Relaxed structures: amorphous SiO2/HfO2 with an oxide layer of 75% Ag and 25% La

Each slab has the added oxide between SiO2 below and HfO2 above. Learned potentials melted, quenched and relaxed it. DFT then relaxed only its middle, for up to 12 steps.

A slab (Ag6Hf24La2O102Si24), relaxed in r2SCAN:
158
Lattice="10.5 0 0 0 10.5 0 0 0 29" pbc="T T F"
O 7.79 6.24 5.404
O 10.41 6.859 5.394
O 4.939 6.402 5.455
O 6.233 4.165 5.629
O 9.533 4.225 5.734
O 2.525 7.428 5.778
O 0.733 9.463 5.765
O 2.498 0.951 5.944
O 7.831 2.153 6.025
Si 6.339 5.727 5.959
Si 9.263 5.832 5.986
O 10.414 1.648 6.05
Si 0.988 7.881 6.114
O 5.089 1.95 6.188
Si 1.001 0.464 6.391
Si 6.422 2.822 6.496
Si 9.294 2.764 6.46
Si 3.802 6.824 6.571
Si 3.625 1.691 6.855
O 2.949 3.075 7.342
O 4.55 7.909 7.536
O 3.467 5.588 7.604
O 6.349 5.993 7.565
O 9.305 6.053 7.61
O 0.857 7.606 7.716
O 0.977 0.293 7.997
O 1.061 4.887 7.953
O 7.126 8.416 8.04
O 3.947 0.714 8.089
O 9.174 3.035 8.083
O 6.599 3.22 8.083
Si 2.572 4.368 8.216
Si 0.24 6.236 8.346
Si 5.906 7.375 8.271
O 9.079 9.995 8.729
O 6.504 0.295 8.834
Ag 2.938 8.865 8.822
Si 7.905 3.385 9.06
Si 7.565 9.588 9.059
Si 0.068 10.398 9.26
Si 5.021 0.644 9.359
O 2.921 4.235 9.75
O 8.316 4.791 9.701
O 5.502 7.333 9.833
O 0.026 6.531 9.952
O 1.091 9.288 9.955
O 4.978 2.029 10.131
O 4.661 9.823 10.293
O 10.421 1.059 10.353
O 7.402 2.542 10.362
O 7.209 9.135 10.59
Si 5.671 8.609 10.892
O 2.272 2.036 10.989
Si 5.863 2.945 11.229
Si 2.847 3.546 11.234
Si 7.937 4.972 11.293
O 6.364 4.567 11.378
O 8.21 6.592 11.405
Si 9.766 6.985 11.366
Si 0.947 1.378 11.616
O 9.944 8.59 11.607
Si 1.008 9.057 11.6
O 4.338 3.545 11.87
O 1.901 4.348 12.205
O 1.938 7.926 12.282
O 5.259 8.136 12.336
O 1.386 10.448 12.261
O 8.816 4.24 12.383
Ag 4.628 5.939 12.364
Ag 8.535 1.645 12.498
O 6.286 2.022 12.536
O 0.156 2.142 12.73
O 10.483 6.399 12.718
Si 1.185 7.188 13.613
La 0.183 4.167 13.756
Ag 3.963 8.932 13.831
Si 6.03 2.039 14.153
Ag 3.44 4.298 14.34
O 4.45 1.911 14.429
O 1.976 6.053 14.374
O 0.493 8.305 14.529
O 6.917 0.81 14.737
O 6.582 3.453 14.781
O 2.644 9.702 15.289
O 1.948 2.745 15.431
O 9.794 1.558 15.527
Hf 3.172 1.035 15.734
Hf 8.211 0.607 16.244
O 9.557 4.179 16.249
Hf 0.9 9.06 16.402
Hf 7.417 3.972 16.481
Hf 0.471 2.62 16.742
O 1.505 0.758 17.045
O 7.979 5.862 17.032
O 4.479 0.686 17.102
O 0.44 7.241 17.083
O 9.611 9.768 17.119
O 7.905 2.26 17.33
O 1.195 4.53 17.498
O 5.769 4.59 17.578
O 7.137 10.011 17.595
Hf 10.007 5.748 17.754
O 1.901 9.09 18.232
Hf 6.687 6.505 18.466
O 5.247 7.875 18.56
Hf 5.476 0.165 18.729
O 0.58 2.313 18.84
O 8.405 7.469 18.927
Hf 1.704 0.492 19.045
O 3.231 2.671 19.041
O 5.928 2.028 19.149
Hf 8.662 9.406 19.063
Hf 5.002 3.713 19.31
Hf 1.708 3.981 19.343
Ag 8.38 2.657 19.545
La 3.235 7.817 19.567
O 0.024 5.241 19.702
O 3.397 5.219 19.777
O 10.412 10.32 19.788
O 3.563 10.362 19.785
O 6.652 5.147 19.868
O 7.089 10.259 19.949
O 1.682 3.779 21.479
O 5.18 3.778 21.479
O 8.681 3.779 21.48
O 1.679 9.029 21.48
O 5.181 9.029 21.482
O 8.681 9.029 21.482
O 1.682 1.054 21.675
O 5.184 1.053 21.674
O 8.681 1.053 21.679
O 1.684 6.304 21.672
O 5.181 6.303 21.675
O 8.682 6.302 21.678
Hf 3.432 5.189 21.964
Hf 6.93 5.19 21.964
Hf 10.433 5.19 21.963
Hf 3.432 10.441 21.964
Hf 6.931 10.44 21.968
Hf 10.432 10.439 21.966
Hf 1.683 2.526 23.062
Hf 5.182 2.524 23.062
Hf 8.682 2.525 23.064
Hf 1.683 7.774 23.062
Hf 5.181 7.774 23.064
Hf 8.683 7.774 23.064
O 3.432 3.818 23.435
O 6.928 3.817 23.434
O 10.432 3.816 23.433
O 3.428 9.068 23.434
O 6.931 9.067 23.44
O 10.432 9.064 23.437
O 3.433 1.378 23.488
O 6.931 1.377 23.493
O 10.432 1.377 23.489
O 3.433 6.627 23.491
O 6.93 6.628 23.488
O 10.435 6.625 23.488

A slab (Ag6Hf24La2O102Si24), relaxed in r2SCAN:
158
Lattice="10.5 0 0 0 10.5 0 0 0 29" pbc="T T F"
O 7.074 5.351 5.413
O 8.519 3.264 5.484
O 4.987 6.878 5.573
O 9.658 9.838 5.604
O 0.181 1.954 5.752
O 0.359 4.674 5.765
O 2.232 6.563 5.843
O 10.15 7.222 5.776
O 5.812 2.971 5.851
O 3.707 4.437 5.888
O 7.643 7.976 5.854
Si 7.146 3.866 6.082
Si 6.57 6.749 6.063
Si 9.993 3.36 6.175
Si 3.713 6.039 6.236
Si 0.732 6.16 6.344
Si 9.18 8.419 6.28
Si 0.029 0.477 6.404
O 3.584 1.677 6.496
Si 4.358 3.107 6.585
O 1.559 10.446 6.612
Si 2.772 0.63 7.455
O 7.267 3.893 7.706
O 6.54 6.491 7.652
O 9.779 0.637 7.848
O 9.819 3.483 7.787
O 3.912 6.239 7.84
O 9.44 8.628 7.899
O 0.684 6.24 7.974
O 3.672 9.899 8.056
O 4.418 3.445 8.155
O 2.139 1.494 8.683
Si 8.556 4.02 8.661
Si 5.299 6.483 8.664
Si 9.726 9.904 8.925
O 8.817 5.601 8.984
Si 10.335 6.037 9.348
O 5.198 7.974 9.259
Si 4.247 9.249 9.402
Si 4.78 3.794 9.71
O 5.539 5.248 9.697
O 8.376 9.937 9.768
O 0.563 10.136 9.825
Si 1.438 1.007 10.101
O 8.667 3.276 10.091
O 0.453 4.738 10.117
O 2.888 8.735 10.133
O 5.075 10.447 10.107
O 5.657 2.541 10.349
O 10.251 7.276 10.415
O 0.457 2.149 10.645
O 3.503 4.038 10.684
Si 10.123 3.52 10.808
Si 5.727 1.078 11.06
Si 7.821 9.571 11.243
O 2.428 0.713 11.383
O 6.85 8.364 11.429
O 2.842 6.533 11.517
Si 2.601 8.108 11.581
O 7.164 0.558 11.65
Si 3.254 5.009 12.002
Si 10.124 7.804 11.969
O 9.246 9.212 12.046
O 9.905 3.911 12.346
O 1.152 8.35 12.298
O 4.818 1.042 12.424
Si 3.391 0.272 12.64
O 3.522 9.086 12.553
O 1.991 4.326 12.769
Ag 10.465 0.378 12.918
O 4.521 5.254 12.915
O 9.64 6.791 13.088
Ag 5.84 7.809 13.148
Si 0.61 3.85 13.457
O 0.577 2.294 13.883
Ag 5.365 3.879 14.105
O 3.101 0.453 14.189
O 0.253 4.747 14.748
La 6.323 0.295 14.937
O 8.551 0.355 15.098
Hf 9.539 6.312 15.075
O 5.032 8.057 15.128
La 2.441 8.818 15.134
O 6.434 2.632 15.339
O 0.614 10.318 15.3
O 7.683 5.45 15.409
O 8.156 8.02 15.455
Hf 10.211 1.655 15.635
O 0.33 7.756 15.605
Hf 6.468 7.095 16.09
Hf 9.569 9.267 16.256
Ag 3.112 1.421 16.5
O 1.246 2.567 16.581
O 9.127 3.188 16.64
Hf 7.231 3.813 16.651
O 5.896 0.277 17.084
O 2.834 9.757 17.133
O 9.764 0.543 17.322
O 5.977 5.441 17.334
O 9.853 5.781 17.292
O 2.41 4.868 17.607
Hf 0.474 4.083 17.661
Ag 4.275 3.684 17.75
O 6.52 7.928 17.84
O 9.378 8.501 18.112
O 6.287 2.804 18.242
Hf 6.081 0.922 18.89
O 1.368 7.75 18.93
Hf 9.769 6.847 19.028
O 4.013 7.7 18.977
Hf 2.741 9.302 18.985
O 0.034 2.745 19.052
Hf 2.634 6.168 19.148
Hf 6.004 6.544 19.113
Hf 9.832 0.931 19.201
Ag 2.45 2.205 19.194
O 7.921 5.91 19.532
O 4.334 0.077 19.612
O 7.879 0.344 19.584
O 0.755 5.314 19.587
O 4.426 5.267 19.685
O 1.02 10.453 19.65
O 2.636 1.383 21.286
O 6.141 1.379 21.286
O 9.638 1.382 21.289
O 2.635 6.634 21.288
O 6.14 6.63 21.283
O 9.641 6.631 21.283
O 2.639 4.104 21.483
O 6.139 4.102 21.476
O 9.64 4.103 21.485
O 2.638 9.355 21.485
O 6.14 9.352 21.479
O 9.638 9.354 21.48
Hf 0.889 5.219 21.771
Hf 4.389 5.218 21.767
Hf 7.89 5.217 21.766
Hf 0.887 10.469 21.772
Hf 4.39 10.467 21.768
Hf 7.889 10.469 21.77
Hf 2.639 2.631 22.872
Hf 6.139 2.632 22.869
Hf 9.638 2.631 22.875
Hf 2.638 7.882 22.873
Hf 6.139 7.88 22.869
Hf 9.638 7.881 22.869
O 0.888 1.337 23.247
O 4.388 1.335 23.241
O 7.889 1.337 23.245
O 0.887 6.586 23.246
O 4.391 6.584 23.241
O 7.89 6.586 23.239
O 0.889 3.779 23.299
O 4.39 3.777 23.294
O 7.885 3.779 23.296
O 0.886 9.029 23.297
O 4.39 9.026 23.296
O 7.888 9.028 23.296

A slab (Ag6Hf24La2O102Si24), relaxed in r2SCAN:
158
Lattice="10.5 0 0 0 10.5 0 0 0 28" pbc="T T F"
O 1.726 0.815 5.013
O 8.563 4.352 5.066
O 8.873 7.211 5.146
O 9.904 9.843 5.134
O 4.494 1.259 5.211
O 7.326 1.817 5.337
O 9.898 2.016 5.371
O 2.766 3.223 5.394
O 5.592 3.574 5.618
Si 0.227 0.651 5.675
Si 2.967 1.622 5.705
Si 8.208 5.837 5.722
O 6.58 5.995 5.675
Si 8.563 2.838 5.752
Si 5.797 2.002 5.879
O 1.761 5.754 5.899
Si 9.53 8.482 5.961
Si 2.728 4.519 6.348
Si 5.654 4.928 6.483
O 0.451 7.987 6.515
O 4.114 5.325 6.609
Si 1.43 6.865 7.05
O 8.553 8.902 7.175
O 0.432 0.506 7.29
O 2.876 1.287 7.299
O 8.64 5.703 7.293
O 8.455 3.114 7.366
O 5.712 1.647 7.45
O 2.737 7.598 7.68
O 2.188 3.916 7.763
O 6.353 4.644 7.93
Si 7.969 4.474 8.14
Si 1.719 0.686 8.274
O 0.811 6.047 8.302
O 6.681 10.021 8.593
Si 8.082 9.222 8.672
Si 6.048 1.01 8.909
O 5.154 7.122 8.87
Si 1.73 4.899 8.992
Si 3.537 7.148 9.073
O 7.68 7.79 9.378
O 1.851 9.961 9.362
O 1.446 1.758 9.529
O 8.757 4.502 9.493
O 3.069 5.639 9.502
O 7.278 1.946 9.566
O 9.156 9.853 9.685
O 4.848 0.947 9.921
Si 6.345 7.145 9.982
O 0.852 4.403 10.274
O 6.722 5.657 10.527
O 3.318 7.984 10.474
Si 1.532 0.53 10.616
Si 9.813 4.175 10.641
Si 7.943 2.132 11.01
O 9.499 2.64 11.008
O 5.802 7.929 11.308
Si 9.234 10.073 11.294
O 0.176 0.282 11.46
O 8.066 0.675 11.736
O 2.617 0.636 11.799
O 7.16 3.33 11.849
Si 7.445 4.973 11.796
O 9.119 5.119 11.812
Si 4.255 7.924 11.816
Ag 5.117 1.291 11.967
Ag 0.195 7.221 12.42
O 9.113 8.892 12.36
O 3.913 6.619 12.715
O 4.124 9.261 12.736
O 6.788 5.515 13.139
Si 2.74 10.08 13.061
O 1.498 9.091 13.171
O 1.552 5.996 13.756
Ag 6.962 10.153 13.808
Ag 7.652 7.204 13.994
O 5.537 1.593 14.128
Si 3.083 6.332 14.11
O 2.864 0.467 14.405
Ag 10.177 5.342 14.514
La 6.101 3.808 14.611
La 10.258 9.729 14.574
O 3.76 5.045 14.946
O 8.767 1.011 14.982
Ag 10.295 2.644 14.953
O 3.371 7.627 15.055
O 8.407 4.285 15.223
O 8.367 8.592 15.353
Hf 4.355 0.92 15.636
O 6.142 0.078 16.513
O 4.215 2.711 16.457
O 1.393 3.197 16.525
O 1.067 9.194 16.521
Hf 7.973 1.076 16.828
O 6.82 2.926 16.783
Hf 2.931 4.422 16.765
O 9.57 6.269 16.835
O 1.987 6.235 16.906
O 7.004 6.226 16.903
Hf 2.83 8.188 16.855
O 3.736 9.993 16.952
Hf 8.36 4.493 17.232
Hf 8.36 7.877 17.223
O 9.27 2.495 17.483
O 9.085 10.025 17.475
O 4.524 4.703 18.058
O 4.485 7.866 18.077
Hf 0.54 2.882 18.346
Hf 0.499 6.269 18.341
Hf 5.525 2.806 18.373
Hf 5.712 6.333 18.411
Hf 0.38 9.668 18.369
Hf 5.336 9.99 18.355
O 9.848 4.601 18.643
O 1.238 1.008 18.734
O 4.433 1.192 18.736
O 9.778 7.923 18.685
O 6.957 8.141 18.746
O 6.969 1.06 18.778
O 1.886 4.463 18.785
O 1.8 8.113 18.798
O 6.985 4.513 18.865
O 0.589 2.806 20.468
O 5.838 2.806 20.474
O 0.587 6.307 20.469
O 5.836 6.308 20.474
O 0.586 9.805 20.469
O 5.835 9.807 20.475
O 3.117 2.807 20.668
O 8.366 2.807 20.671
O 3.115 6.306 20.668
O 8.364 6.309 20.672
O 3.114 9.807 20.669
O 8.363 9.807 20.672
Hf 2.003 1.057 20.952
Hf 7.253 1.058 20.96
Hf 2.004 4.555 20.953
Hf 7.254 4.557 20.958
Hf 2.002 8.056 20.953
Hf 7.25 8.058 20.961
Hf 4.589 2.805 22.058
Hf 9.841 2.806 22.056
Hf 4.587 6.305 22.058
Hf 9.84 6.307 22.056
Hf 4.586 9.806 22.059
Hf 9.839 9.806 22.056
O 0.634 1.057 22.424
O 5.883 1.056 22.431
O 0.635 4.554 22.424
O 5.884 4.556 22.428
O 0.635 8.057 22.427
O 5.882 8.056 22.433
O 3.442 1.057 22.481
O 8.694 1.058 22.485
O 3.443 4.556 22.482
O 8.696 4.559 22.484
O 3.442 8.056 22.48
O 8.695 8.059 22.485

A slab (Ag6Hf24La2O102Si24), relaxed in r2SCAN:
158
Lattice="10.5 0 0 0 10.5 0 0 0 29" pbc="T T F"
O 9.453 1.031 5.446
O 0.976 9.902 5.438
O 2.692 1.472 5.458
O 9.105 8.671 5.644
O 3.424 9.337 5.631
O 3.265 4.152 5.681
O 4.354 6.725 5.704
O 8.498 3.562 5.827
Si 9.963 10.041 5.957
O 0.69 3.065 6.076
O 5.934 4.643 6.116
Si 2.359 10.477 6.053
Si 9.647 2.476 6.241
Si 2.338 2.895 6.208
O 8.193 6.123 6.171
Si 4.397 5.188 6.319
Si 4.208 8.184 6.451
Si 7.524 4.675 6.556
O 5.645 8.907 6.729
Si 8.807 7.499 6.777
O 10.143 7.243 7.641
O 9.979 10.101 7.579
O 2.252 0.192 7.685
O 9.347 2.107 7.804
O 2.799 2.696 7.765
O 3.351 7.867 7.804
O 7.481 0.161 7.931
O 3.961 5.355 7.887
O 7.769 8.031 7.884
Si 6.704 9.219 7.914
O 7.533 4.379 8.142
Si 9.003 0.622 8.361
Si 2.952 1.328 8.629
Si 3.072 6.487 8.639
O 1.5 6.109 8.773
O 4.458 0.77 8.893
Si 0.284 7.215 9.092
O 5.824 8.865 9.235
O 6.385 2.441 9.492
O 0.807 8.681 9.526
Si 7.011 3.941 9.651
Ag 10.335 4.137 9.733
O 9.634 0.448 9.852
O 2.263 1.833 9.979
Si 5.481 1.265 10.117
O 3.703 6.515 10.139
O 5.811 4.873 10.247
O 9.703 6.721 10.217
Si 0.144 9.8 10.531
O 8.313 3.89 10.589
O 6.464 0.16 10.789
Si 6.115 9.007 10.832
O 3.296 4.085 10.903
Si 4.411 5.298 10.984
O 7.382 7.984 11.094
Si 3.043 2.535 11.232
O 4.52 1.826 11.331
Si 8.913 7.588 11.429
O 1.379 10.391 11.355
O 9.654 9.015 11.495
Ag 9.073 2.376 11.866
O 5.017 8.817 11.956
O 2.051 2.238 12.454
O 4.549 5.7 12.517
Si 1.375 0.753 12.764
O 9.171 6.88 12.837
O 10.26 0.966 13.023
Ag 2.815 8.067 12.969
Ag 6.384 2.474 13.169
O 6.619 4.491 13.693
O 2.241 0.04 13.866
Si 5.331 5.427 13.994
O 0.647 8.306 14.061
Si 9.612 7.788 14.225
La 5.819 9.076 14.279
O 8.591 9.093 14.251
O 5.963 6.862 14.389
O 7.11 0.911 14.559
Hf 9.191 0.533 14.717
La 8.736 4.647 15.129
O 4.23 4.91 15.072
O 9.588 2.429 15.2
O 9.331 6.798 15.42
O 3.771 8.62 15.364
Ag 2.628 6.354 15.641
Hf 1.862 9.317 15.582
O 0.212 0.192 15.905
O 5.244 0.1 16.046
Si 6.315 1.298 16.019
O 5.535 2.678 15.995
Ag 6.698 6.714 16.558
Hf 0.44 2.215 16.78
O 0.236 4.182 16.803
O 1.293 7.82 16.759
O 7.517 4.67 16.899
O 2.453 2.279 17.018
O 7.527 1.188 17.065
Hf 4.135 3.682 17.081
O 2.525 10.038 17.353
O 6.536 8.664 17.477
Hf 4.563 9.32 17.561
O 2.668 5.092 17.783
O 5.217 5.177 18.176
O 9.883 1.8 18.345
O 3.722 7.744 18.485
O 9.81 8.727 18.535
Hf 0.678 4.912 18.64
Hf 1.3 8.588 18.628
O 4.234 2.845 18.809
Hf 7.442 5.051 18.837
O 9.328 5.561 18.784
O 4.497 0.132 18.953
Hf 2.934 1.338 18.968
Hf 8.077 1.532 18.997
Hf 7.93 8.498 18.983
Hf 3.72 5.945 19.21
O 7.097 3.184 19.469
O 1.386 3.29 19.508
O 1.517 6.678 19.487
O 7.272 10.286 19.52
O 6.857 6.855 19.559
O 1.518 10.376 19.577
O 2.874 1.544 21.157
O 8.124 1.543 21.159
O 2.873 5.037 21.155
O 8.123 5.04 21.16
O 2.872 8.542 21.153
O 8.121 8.541 21.158
O 5.596 1.538 21.347
O 5.594 8.537 21.35
O 0.346 1.546 21.354
O 0.344 5.041 21.351
O 5.595 5.035 21.352
O 0.344 8.542 21.353
Hf 1.463 3.294 21.642
Hf 6.713 3.288 21.64
Hf 1.458 6.791 21.637
Hf 6.709 6.787 21.641
Hf 1.46 10.293 21.64
Hf 6.711 10.289 21.64
Hf 4.128 1.537 22.741
Hf 9.376 1.543 22.744
Hf 4.125 5.035 22.741
Hf 9.376 5.04 22.744
Hf 4.122 8.537 22.738
Hf 9.373 8.54 22.743
O 2.833 3.292 23.117
O 8.082 3.291 23.117
O 2.828 6.792 23.108
O 8.078 6.794 23.116
O 2.83 10.289 23.113
O 8.079 10.291 23.115
O 0.024 3.294 23.17
O 5.275 3.284 23.166
O 0.02 6.79 23.166
O 5.269 6.785 23.165
O 0.021 10.293 23.165
O 5.272 10.287 23.162

A slab (Ag6Hf24La2O102Si24), relaxed in r2SCAN:
158
Lattice="10.5 0 0 0 10.5 0 0 0 29" pbc="T T F"
O 9.097 1.572 5.459
O 8.231 4.339 5.548
O 7.171 6.848 5.549
O 8.261 9.441 5.605
O 0.413 10.182 5.848
Si 9.341 0.075 6.11
O 5.529 4.785 6.219
Si 7.1 5.345 6.229
Si 7.196 8.347 6.237
O 3.192 10.084 6.2
Si 8.939 3.014 6.251
O 5.653 8.899 6.255
O 5.599 0.946 6.433
O 2.897 3.779 6.672
O 10.487 3.394 6.762
Si 4.717 10.113 6.82
Si 1.708 10.411 6.832
O 1.726 1.472 7.27
O 7.702 2.66 7.275
Si 1.526 3.075 7.336
Si 4.393 4.19 7.278
Si 6.295 1.896 7.571
O 9.164 0.213 7.728
O 7.541 5.536 7.789
O 7.702 8.119 7.766
O 5.116 2.912 7.974
O 1.435 9.415 8.088
O 4.487 10.1 8.429
O 4.138 5.215 8.511
Si 7.386 6.855 8.733
O 6.744 0.899 8.763
O 1.603 3.578 8.869
Si 8.28 0.438 9.048
O 5.848 6.997 9.232
O 2.069 7.22 9.413
Si 1.702 8.795 9.519
O 9.038 1.655 9.777
Si 5.033 5.7 9.769
O 8.457 6.752 9.915
Si 4.351 10.147 10.044
O 8.101 9.729 10.1
O 6.087 4.619 10.344
O 2.948 9.415 10.316
Si 1.379 3.73 10.47
O 0.418 8.951 10.496
O 4.121 1.067 10.786
O 5.547 9.353 10.759
O 1.566 5.239 10.941
O 4.032 6.26 10.947
Si 2.43 6.551 10.85
O 10.375 3.436 10.958
Si 9.211 2.357 11.199
O 2.504 2.949 11.31
Si 7.056 9.56 11.357
Si 8.409 6.849 11.532
O 7.817 2.999 11.755
Si 6.765 4.297 11.835
Si 3.149 1.626 11.97
O 7.431 8.074 11.958
Si 0.486 8.265 11.977
O 7.838 5.495 12.138
O 9.88 7.109 12.117
O 1.949 7.513 12.084
O 9.768 1.289 12.301
O 1.868 0.713 12.394
O 7.112 0.169 12.461
Ag 5.306 7.171 12.82
O 5.608 4.265 12.889
O 0.241 9.377 13.095
Si 0.464 0.502 13.171
O 3.966 1.83 13.319
La 8.035 1.208 14.275
Ag 4.171 5.171 14.295
O 6.447 6.777 14.637
O 0.144 0.942 14.66
O 6.165 2.304 14.729
Si 4.666 1.731 14.79
Ag 3.967 8.654 14.85
Ag 6.756 4.531 15.181
Ag 1.305 6.705 15.245
O 8.264 9.656 15.152
O 4.656 0.166 15.341
O 9.52 6.774 15.53
Ag 1.934 3.885 15.594
Hf 7.787 7.823 15.558
O 3.493 6.744 15.658
O 3.856 2.696 15.811
La 9.989 10.201 16.943
O 8.58 1.688 17.053
O 6.092 8.293 17.107
O 0.728 1.761 17.333
O 0.614 4.801 17.33
O 8.54 4.813 17.312
O 0.759 8.077 17.288
O 5.921 1.451 17.417
O 3.351 4.798 17.414
O 5.791 4.858 17.401
O 8.611 8.185 17.407
Hf 4.873 10.145 17.41
Hf 9.798 6.513 17.629
Hf 4.452 6.58 17.569
Hf 4.523 3.075 17.786
Hf 9.745 3.183 17.772
O 3.544 8.652 17.816
O 3.476 0.946 17.993
Hf 7.308 1.379 18.861
Hf 1.843 1.485 18.942
Hf 1.966 4.857 18.922
Hf 7.174 4.887 18.914
Hf 1.884 8.243 18.896
Hf 7.253 8.367 18.923
O 8.362 10.175 18.914
O 3.101 6.566 19.093
O 3.077 3.136 19.21
O 8.372 3.116 19.239
O 8.363 6.557 19.178
O 0.979 10.11 19.244
O 5.812 6.674 19.296
O 5.815 10.037 19.281
O 5.837 3.146 19.39
O 0.539 3.189 19.421
O 0.579 6.563 19.362
O 1.741 1.367 21.033
O 6.993 1.374 21.04
O 1.743 4.87 21.034
O 6.993 4.864 21.04
O 1.742 8.368 21.038
O 6.992 8.369 21.039
O 4.465 1.37 21.229
O 9.714 1.368 21.229
O 4.465 4.868 21.233
O 9.715 4.87 21.231
O 4.466 8.368 21.233
O 9.714 8.369 21.232
Hf 0.329 3.119 21.515
Hf 5.582 3.119 21.525
Hf 0.33 6.62 21.521
Hf 5.579 6.618 21.523
Hf 0.33 10.119 21.519
Hf 5.58 10.12 21.52
Hf 2.993 1.367 22.619
Hf 8.245 1.368 22.623
Hf 2.993 4.867 22.621
Hf 8.245 4.868 22.624
Hf 2.994 8.367 22.622
Hf 8.244 8.368 22.623
O 1.699 3.119 22.988
O 4.14 3.116 23.047
O 6.95 3.122 23.003
O 9.393 3.117 23.044
O 1.699 6.619 22.996
O 4.141 6.617 23.047
O 6.95 6.62 22.995
O 9.392 6.619 23.047
O 1.699 10.123 22.994
O 4.14 10.118 23.044
O 6.95 10.122 22.994
O 9.392 10.119 23.047

A slab (Ag6Hf24La2O102Si24), relaxed in r2SCAN:
158
Lattice="10.5 0 0 0 10.5 0 0 0 29" pbc="T T F"
O 8.244 7.063 5.348
O 8.393 4.509 5.359
O 7.973 9.884 5.433
O 0.347 5.81 5.57
O 7.394 2.097 5.701
O 5.726 4.216 5.833
O 3.001 4.612 5.862
Si 9.213 5.822 5.885
O 9.852 1.128 6.037
Si 7.237 3.66 6.137
Si 8.248 0.815 6.209
Si 8.273 8.459 6.19
O 0.649 3.451 6.28
Si 1.443 4.853 6.373
O 4.195 2.248 6.47
Si 4.308 3.884 6.557
O 9.821 8.393 6.627
Si 0.405 1.994 6.917
O 1.873 1.411 7.167
O 1.326 9.439 7.437
O 9.158 5.789 7.512
Si 3.43 1.327 7.557
O 7.431 8.527 7.605
O 7.485 3.846 7.75
O 3.8 10.243 7.662
O 7.784 0.582 7.763
O 1.698 5.361 7.904
Si 0.031 8.687 8.029
O 4.382 4.26 8.161
O 3.086 7.684 8.224
O 10.147 2.132 8.312
Si 2.68 9.255 8.284
Si 8.338 4.94 8.608
Si 7.905 9.722 8.644
Si 1.965 6.646 8.843
O 0.535 7.417 8.9
O 3.798 1.893 9.029
O 9.495 9.501 8.973
Si 3.317 3.435 9.291
O 1.675 3.34 9.466
O 9.502 4.218 9.493
Si 0.051 2.997 9.615
O 7.62 5.918 9.673
O 2.415 9.792 9.787
O 7.086 9.868 10.027
Ag 6.226 3.75 10.255
O 2.413 6.09 10.281
O 3.886 4.001 10.668
O 10.156 2.166 10.917
Ag 5.446 1.106 11.164
Si 8.227 6.284 11.229
Si 2.377 10.07 11.43
Si 3.116 5.244 11.498
O 9.769 6.082 11.492
O 7.893 7.872 11.474
Si 7.623 9.459 11.553
O 0.856 0.047 11.805
Ag 0.693 7.614 11.826
O 8.808 0.007 11.888
O 3.33 0.791 11.882
O 7.353 5.167 12.032
Si 10.105 0.998 12.055
O 4.392 6.056 12.071
O 2.571 8.63 12.098
O 5.846 2.974 12.488
O 2.244 4.516 12.593
O 6.414 9.765 12.587
Si 6.864 4.052 13.142
O 10.171 1.791 13.457
La 3.415 2.551 13.576
Ag 0.101 5.551 13.574
Si 4.931 6.228 13.589
O 5.996 7.439 13.636
O 8.131 3.406 13.854
Si 5.991 9.037 14.023
O 5.901 4.976 14.093
Ag 2.088 8.133 14.173
O 4.59 9.491 14.59
Si 9.263 2.512 14.662
O 3.814 6.413 14.673
O 7.185 9.082 15.091
O 3.783 1.372 15.445
O 8.568 1.333 15.459
O 1.252 5.989 15.521
O 8.887 6.044 15.518
O 10.149 3.495 15.571
O 3.758 3.854 15.573
La 6.885 6.547 16.152
O 2.445 8.499 16.309
Hf 3.049 5.52 16.385
O 9.943 9.511 16.407
Hf 3.791 10.051 16.408
Hf 8.116 10.232 16.508
Hf 10.322 5.268 16.625
O 6.136 0.962 16.793
Hf 4.809 2.566 16.836
O 6.303 3.986 16.919
O 1.944 0.244 17.328
O 4.28 6.639 17.434
Hf 0.887 8.906 17.497
O 5.136 9.227 17.634
O 1.612 4.605 17.713
O 7.735 8.134 17.678
O 10.472 7.028 17.943
O 4.1 1.116 18.269
O 4.188 3.914 18.326
O 8.169 5.328 18.262
O 8.046 0.31 18.444
Hf 6.096 0.363 18.822
Hf 6.318 4.344 18.863
Hf 8.709 7.096 18.971
Hf 4.492 7.849 19.085
Hf 2.415 0.51 19.215
O 2.901 9.032 19.238
Ag 8.803 2.215 19.332
O 0.493 9.939 19.306
O 6.123 2.405 19.457
Hf 2.561 4.192 19.469
O 5.547 6.032 19.581
O 1.676 2.337 19.815
O 2.168 6.076 19.97
O 5.888 9.184 19.971
O 7.69 6.686 20.675
O 9.934 7.698 20.701
O 9.448 3.639 20.978
O 4.253 4.108 21.145
Hf 0.178 9.638 21.22
O 4.27 0.728 21.305
O 6.883 0.726 21.255
O 9.59 0.831 21.283
O 6.781 4.173 21.264
O 4.32 7.578 21.27
O 1.498 4.201 21.488
Hf 0.829 6.197 21.471
Hf 5.76 2.454 21.641
Hf 0.428 2.399 21.748
Hf 5.866 5.988 21.671
O 1.57 0.542 21.813
O 1.592 8.145 22.018
Hf 5.667 9.667 21.984
Hf 8.441 7.409 22.343
O 6.466 7.936 22.473
Hf 8.352 4.101 22.666
O 9.745 5.834 22.679
Hf 8.22 0.788 22.819
Hf 3.046 4.204 22.791
O 9.18 9.309 22.782
Hf 3.286 7.55 22.928
Hf 3.146 0.924 22.952
O 7.114 2.54 23.149
O 4.393 2.525 23.181
O 4.471 5.816 23.19
O 7.315 5.775 23.169
O 2.017 5.959 23.232
O 9.589 2.458 23.301
O 1.915 2.533 23.353
O 3.847 9.505 23.376
O 6.604 10.345 23.559
